Relaxed point defects in SiB31P32 (P-43m)

Each is one defect in a periodic cell, named by the atoms that it adds and removes. Nearby atoms may have rearranged, and its site needn't be the most stable one. Unless it was free, the lattice is the bulk crystal's, which may come from another functional.

One interstitial Li atom (B31LiP32Si), relaxed in r2SCAN+rVV10 with the lattice free:
65
Lattice="9.1289 -0.0002 0.0002 -0.0002 9.1289 0.0002 0.0002 0.0002 9.1289" pbc="T T T"
P 5.691 1.131 1.12
P 3.428 3.426 1.126
P 7.994 3.404 1.112
P 1.133 5.689 1.12
P 5.681 5.679 1.074
P 3.406 7.991 1.112
P 1.247 1.245 1.24
P 7.866 7.863 1.24
B 6.868 4.52 2.238
B 4.522 6.866 2.238
B 6.816 0.006 2.29
B 4.548 2.262 2.26
B 9.118 2.3 2.301
B 2.265 4.546 2.26
B 0.008 6.813 2.29
B 2.302 9.116 2.301
P 3.424 1.131 3.424
P 7.986 1.131 3.415
P 1.134 3.421 3.424
P 5.698 3.36 3.408
P 3.362 5.696 3.408
Li 5.698 5.696 3.408
P 8.032 5.679 3.425
P 1.133 7.983 3.415
P 5.681 8.03 3.425
B 9.124 9.122 4.549
B 4.547 0.001 4.559
B 2.272 2.27 4.551
B 6.846 2.262 4.558
B 0.003 4.544 4.559
B 4.525 4.522 4.581
B 2.265 6.843 4.558
B 6.868 6.866 4.584
P 1.133 1.131 5.686
P 5.682 1.131 5.682
P 3.401 3.398 5.705
P 7.98 3.426 5.678
P 1.134 5.679 5.682
P 5.698 5.696 5.744
P 3.428 7.978 5.678
P 7.994 7.991 5.7
B 4.555 2.27 6.834
B 9.127 2.302 6.801
B 6.846 4.546 6.842
B 2.272 4.553 6.834
B 4.548 6.843 6.842
B 9.118 6.803 6.804
B 2.305 9.125 6.801
B 6.805 9.116 6.804
P 7.866 1.245 7.859
P 1.247 7.864 7.859
P 3.42 1.131 7.973
P 1.133 3.417 7.973
P 5.682 3.421 7.972
P 3.424 5.679 7.972
P 7.986 5.689 7.973
P 5.691 7.983 7.973
B 2.305 2.302 9.108
B 6.806 2.3 9.117
B 4.547 4.544 9.103
B 9.124 4.555 9.111
B 2.303 6.803 9.117
B 6.816 6.813 9.098
B 4.557 9.122 9.111
Si 9.123 9.12 9.113
